Relaxed structures: I41/amd Sn(110) on Fm-3m BaF2(110)

4 cells of Sn(110) on 2 of BaF2(110), with [1-1-1] along [1-10]; the film is strained by +3.6% and −1.7% in the plane and −0.4% along its normal. The learned potential PET-MAD placed the film on the substrate, for up to three pairs of terminations. DFT then relaxed up to 6 Å on each side of the interface, with the rest of the substrate held and the rest of the film rigid, and the same atoms of each slab alone.

The interface (Ba18F36Sn24), relaxed in r2SCAN+rVV10:
78
Lattice="4.3524 0 0 0 12.3104 0 0 0 44.8" pbc="T T F"
F 2.176 1.424 7.022
F 2.177 4.73 7.011
F 2.176 7.579 7.022
F 2.177 10.885 7.011
Ba 4.351 0 7.099
Ba 4.351 6.155 7.099
Ba 2.174 3.079 9.076
Ba 2.174 9.234 9.076
F 0 1.529 9.156
F 4.351 4.629 9.155
F 0 7.684 9.156
F 4.351 10.784 9.155
F 2.175 1.545 11.318
F 2.177 4.61 11.318
F 2.175 7.7 11.318
F 2.177 10.765 11.318
Ba 4.351 0 11.35
Ba 4.351 6.156 11.35
F 0 1.539 13.516
Ba 2.176 3.078 13.516
F 0 4.616 13.516
F 0 7.694 13.516
Ba 2.176 9.233 13.516
F 0 10.772 13.516
Ba 0 0 15.693
F 2.176 1.539 15.693
F 2.176 4.616 15.693
Ba 0 6.155 15.693
F 2.176 7.694 15.693
F 2.176 10.772 15.693
F 0 1.539 17.869
Ba 2.176 3.078 17.869
F 0 4.616 17.869
F 0 7.694 17.869
Ba 2.176 9.233 17.869
F 0 10.772 17.869
Ba 0.003 6.152 20.03
F 2.179 7.68 20.024
F 2.181 10.791 20.031
Ba 0.003 -0.001 20.059
F 2.179 1.549 20.1
F 2.179 4.578 20.083
F 0.002 4.586 22.185
F 0.005 7.691 22.164
Ba 2.186 9.225 22.247
F 0.016 10.797 22.219
Ba 2.18 3.102 22.294
F 0.005 1.527 22.388
F 2.168 7.593 24.238
F 2.211 10.974 24.182
F 2.173 4.687 24.264
Ba 4.336 6.175 24.287
Ba 0.045 12.233 24.409
F 2.21 1.466 25.125
Sn 2.322 2.024 27.365
Sn 1.302 4.87 27.601
Sn 0.212 8.03 27.576
Sn 3.408 10.839 27.626
Sn 0.189 0.983 29.224
Sn 2.428 7.21 29.437
Sn 3.567 4.197 29.575
Sn 1.292 10.29 29.556
Sn 1.661 2.852 31.515
Sn 2.726 12.266 31.533
Sn 0.579 6.092 31.586
Sn 3.821 9.039 31.598
Sn 3.845 2.827 33.642
Sn 2.757 5.905 33.642
Sn 1.669 8.983 33.642
Sn 0.581 12.06 33.642
Sn 2.221 1.282 35.711
Sn 1.133 4.359 35.711
Sn 0.045 7.437 35.711
Sn 3.309 10.515 35.711
Sn 0.044 1.292 37.725
Sn 3.309 4.37 37.725
Sn 2.221 7.447 37.725
Sn 1.133 10.525 37.725

The strained slab of I41/amd Sn(110) alone (Sn24), relaxed in r2SCAN+rVV10:
24
Lattice="4.3524 0 0 0 12.3104 0 0 0 24" pbc="T T F"
Sn 2.384 1.782 6.911
Sn 1.297 4.854 6.906
Sn 0.208 7.937 6.911
Sn 3.473 11.009 6.907
Sn 0.265 0.956 8.81
Sn 3.532 4.039 8.813
Sn 2.442 7.111 8.81
Sn 1.356 10.194 8.812
Sn 1.648 2.943 10.937
Sn 0.561 6.025 10.939
Sn 3.824 9.098 10.937
Sn 2.737 12.18 10.939
Sn 3.842 2.594 13.012
Sn 2.754 5.671 13.012
Sn 1.666 8.749 13.012
Sn 0.578 11.826 13.012
Sn 2.218 1.048 15.081
Sn 1.13 4.126 15.081
Sn 0.042 7.203 15.081
Sn 3.306 10.281 15.081
Sn 0.041 1.058 17.095
Sn 3.306 4.136 17.095
Sn 2.217 7.213 17.095
Sn 1.129 10.291 17.095
